Relaxed surfaces of W2Ni3Si (R-3m)

Miller indices refer to the conventional cell with roughly a = 4.7 Å, c = 11.2 Å. A slab's termination, or an adsorbate's site, needn't be the most stable one. Unless it was free, the lattice is the bulk crystal's, which may come from another functional.

A (0001) slab (9 Ni, 3 Si and 6 W atoms, net moment 3.9 μB), relaxed in r2SCAN with the first 9 atoms held:
18
Lattice="4.7154 0 0 -2.3577 4.0837 0 0 0 24.5621" pbc="T T F"
W 0 0 6.346
Si 2.358 1.361 6.417
W 0 2.722 7.015
Ni 1.184 0.684 8.457
Ni 3.532 0.684 8.457
Ni 2.358 2.717 8.457
W 0 2.722 9.861
Si 0 0 10.331
W 2.358 1.361 10.8
Ni 0 1.359 12.21
Ni -1.181 3.404 12.21
Ni 1.181 3.404 12.21
W 2.358 1.361 13.575
Si 0 2.722 14.031
W 0 0 14.612
Ni 2.358 0.017 15.82
Ni 1.194 2.033 15.82
Ni 3.522 2.033 15.82

A (0001) slab with N added as an adsorbate (1 N, 27 Ni, 9 Si and 18 W atoms, net moment 12.1 μB), relaxed in r2SCAN with the first 27 atoms held:
55
Lattice="0 8.1674 0 -7.0732 4.0837 0 0 0 24.5621" pbc="T T F"
Ni -3.522 2.033 6.247
Ni -1.193 2.033 6.247
Ni -4.715 4.1 6.247
Ni 0 4.1 6.247
Ni -5.88 6.117 6.247
Ni -3.551 6.117 6.247
Ni -1.164 6.117 6.247
Ni -2.358 8.184 6.247
Ni -5.909 10.201 6.247
W 0 0 7.457
W -2.358 4.084 7.457
W -4.715 8.167 7.457
Si -4.715 2.722 8.037
Si 0 2.722 8.037
Si -2.358 6.806 8.037
W -2.358 1.361 8.491
W -4.715 5.445 8.491
W 0 5.445 8.491
Ni 0 1.361 9.861
Ni -5.894 3.403 9.861
Ni -3.537 3.403 9.861
Ni -1.179 3.403 9.861
Ni -2.358 5.445 9.861
Ni -5.894 7.487 9.861
Ni -3.537 7.487 9.861
Ni -1.179 7.487 9.861
Ni -4.715 9.529 9.861
W -2.351 1.362 11.27
W -4.715 5.448 11.255
W -0.007 5.445 11.27
Si -4.715 8.166 11.729
Si -2.356 4.077 11.75
Si -0.002 8.161 11.75
W -0.018 2.72 12.232
W -2.34 6.803 12.232
W -4.715 10.881 12.187
Ni -1.168 0.685 13.647
Ni -5.886 4.791 13.592
Ni -3.545 4.791 13.592
Ni -1.189 4.769 13.647
Ni -4.715 6.813 13.596
Ni -5.919 8.833 13.584
Ni -3.512 8.833 13.584
Ni -2.372 2.721 13.655
Ni -7.059 10.888 13.655
W -0.011 2.728 15.04
W -2.347 6.812 15.04
W -4.715 10.781 14.956
Si -0.082 5.389 15.658
Si -4.715 5.77 15.682
W -4.715 8.272 15.721
Si -2.276 9.473 15.658
W -6.801 4.133 15.786
W -2.63 4.133 15.786
N -4.715 4.13 16.435
